Relaxed structures from a DFT study of anatase TiO2 with 1 La for Ti and 1 V for Ti in 8 formula units; lowest arrangement found, stress-free

They can include metastable forms, forms that only their symmetry keeps from distorting, and reference structures, such as a clean host or a free molecule. Many lattices were held, and may come from another functional. Learned potentials proposed many of the starting structures, and made any amorphous part.

A crystal, started in the anatase structure (LaTi6VO16), loosely relaxed in PBEsol with the lattice free:
{"group": "Cm", "cell": {"a": 7.577, "b": 7.489, "c": 10.286, "beta": 91.95}, "sites": [["La", "2a", 0.0052, 0, 0.501], ["O", "2a", 0.0038, 0, 0.7265], ["O", "2a", 0.0053, 0.5, 0.7881], ["O", "2a", 0.0273, 0, 0.2631], ["O", "2a", 0.0647, 0.5, 0.2784], ["O", "2a", 0.1985, 0.5, 0.5754], ["O", "2a", 0.2354, 0, 0.9541], ["O", "2a", 0.2798, 0.5, 0.9556], ["O", "2a", 0.3055, 0, 0.5874], ["O", "4b", 0.0073, 0.2697, 0.035], ["O", "4b", 0.2546, 0.2432, 0.7979], ["O", "4b", 0.2649, 0.238, 0.1834], ["O", "4b", 0.4468, 0.2301, 0.4129], ["Ti", "2a", 0.0046, 0.5, 0.4653], ["Ti", "2a", 0.2794, 0.5, 0.7673], ["Ti", "4b", 0.0132, 0.2504, 0.2263], ["Ti", "4b", 0.2498, 0.2474, 0.9951], ["V", "2a", 0.2935, 0, 0.7649]]}

A crystal, started in the anatase structure (1 La, 16 O, 6 Ti and 1 V atoms), relaxed in PBEsol with the lattice free:
24
Lattice="3.8173 3.7186 -0.0517 3.8164 -3.718 0.0555 -0.0019 0.122 -10.5556" pbc="T T T"
La 3.821 3.799 -10.564
O 3.818 -1.233 -10.117
O 3.826 1.519 -9.785
O 3.827 -3.593 -8.15
O 3.83 -0.016 -7.708
Ti 3.828 1.734 -7.675
Ti 3.827 -1.888 -7.407
O 1.941 1.912 -7.24
O 5.715 1.915 -7.238
O 3.828 1.99 -5.67
O 3.828 -1.996 -5.572
Ti 1.97 1.909 -5.278
Ti 5.681 1.909 -5.276
O 2.04 0.041 -4.821
O 5.623 0.041 -4.82
O 1.947 1.922 -3.282
O 5.695 1.923 -3.279
Ti 1.901 0.085 -2.822
Ti 5.777 0.086 -2.819
O 0.007 0.03 -2.443
O 3.821 -0.04 -2.365
O 2.069 0.302 -0.864
O 5.577 0.294 -0.867
V 3.822 0.078 -0.41

A crystal, started in the anatase structure (LaTi6VO16), relaxed in r2SCAN+rVV10 with the lattice free:
{"group": "Cm", "cell": {"a": 7.448, "b": 7.629, "c": 10.556, "beta": 91.79}, "sites": [["La", "2a", 0.4882, 0.5, 0.0038], ["O", "2a", 0.0008, 0, 0.223], ["O", "2a", 0.0045, 0, 0.7669], ["O", "2a", 0.1847, 0.5, 0.0767], ["O", "2a", 0.22, 0, 0.4699], ["O", "2a", 0.2602, 0.5, 0.4656], ["O", "2a", 0.3157, 0, 0.0373], ["O", "2a", 0.4818, 0, 0.2708], ["O", "2a", 0.4859, 0, 0.7753], ["O", "4b", 0.042, 0.271, 0.9184], ["O", "4b", 0.2425, 0.253, 0.3167], ["O", "4b", 0.254, 0.2587, 0.6921], ["O", "4b", 0.4973, 0.2325, 0.5431], ["Ti", "2a", 0.2166, 0.5, 0.2741], ["Ti", "2a", 0.2308, 0, 0.2959], ["Ti", "4b", 0.0088, 0.2465, 0.7321], ["Ti", "4b", 0.2477, 0.2577, 0.5027], ["V", "2a", 0.0066, 0.5, 0.9604]]}

A crystal, started in the anatase structure (LaTi6VO16), relaxed in LDA with the lattice free:
{"group": "Cm", "cell": {"a": 7.37, "b": 7.565, "c": 10.413, "beta": 90.23}, "sites": [["La", "2a", 0.4997, 0.5, 0.0046], ["O", "2a", 0.0019, 0, 0.2238], ["O", "2a", 0.1909, 0.5, 0.0735], ["O", "2a", 0.2227, 0, 0.4665], ["O", "2a", 0.2622, 0.5, 0.4642], ["O", "2a", 0.3198, 0, 0.0536], ["O", "2a", 0.4759, 0, 0.778], ["O", "2a", 0.4903, 0.5, 0.7691], ["O", "2a", 0.4916, 0, 0.2722], ["O", "4b", 0.038, 0.2718, 0.9187], ["O", "4b", 0.2462, 0.2551, 0.6908], ["O", "4b", 0.2477, 0.2517, 0.3136], ["O", "4b", 0.4956, 0.2325, 0.5422], ["Ti", "2a", 0.2308, 0.5, 0.2752], ["Ti", "2a", 0.2415, 0, 0.289], ["Ti", "4b", 0.2467, 0.2548, 0.5003], ["Ti", "4b", 0.4977, 0.2527, 0.7321], ["V", "2a", 0.009, 0.5, 0.9647]]}
